NaCsGeF6 (F-43m)

NaCsGeF6 was derived from NaTlGeF6 (F-43m; itself a randomly generated crystal) by replacing Tl by Cs.

VASP relaxed the cell in PBEsol, with PBE PAW potentials (F, Na_pv, Ge_d, Cs_sv), a 520 eV cutoff, Gaussian smearing of 0.02 eV. That geometry also served for G0W0@PBEsol (VASP) and r2SCAN (VASP). A copy was also relaxed with the machine-learned potential PET-MAD-S 1.6.

Computing times, on virtual CPUs of a shared server
Method | k-points | One run
PBEsol (VASP) | 5×5×5 | not given
r2SCAN (VASP) | 5×5×5 | not given
HSE06@PBE (GPAW) | 3×3×3 | 2 min on 2 CPUs
G0W0@PBEsol (VASP) | 2×2×2 | not given
PET-MAD-S 1.6 | n/a | under 1 s on 1 CPU
One run is the wall time to compute the 9-atom cell from scratch, at fixed geometry with those k-points, plus any analysis of its bands, orbitals and charges, which differs between methods.

The G0W0@PBEsol gap is rough, as its k-mesh is coarse.

{"space_group": "F-43m (No. 216)", "abc_angstrom": [8.484, 8.484, 8.484], "angles": [90, 90, 90], "sites": [["F", "24g", 0.0348, 0.25, 0.75], ["Na", "4c", 0.25, 0.25, 0.25], ["Ge", "4d", 0.25, 0.25, 0.75], ["Cs", "4b", 0, 0, 0.5]]}

At 0 K, PBEsol finds no imaginary vibration at the zone centre.

Band gap (eV): PBEsol gives 5.84, G0W0@PBEsol gives 10.34, r2SCAN gives 6.80
Formation energy (eV/atom): PBEsol gives −2.727, PET-MAD-S 1.6 gives −2.940
Volume per atom (Å³): PBEsol gives 16.96, PET-MAD-S 1.6 gives 16.95
Bulk modulus (GPa): PET-MAD-S 1.6 gives 29
Harmonic-mean electron mass (m_e): PBEsol gives 0.639, r2SCAN gives 0.657
Highest TO phonon at Γ (cm⁻¹): PBEsol gives 574, PET-MAD-S 1.6 gives 582

In PBEsol the gap is direct; the valence edge is mainly F p; the conduction edge is mainly Ge s and F p. Local-orbital PBE in the program CP2K disagrees on the volume per atom, giving 18.17 Å³.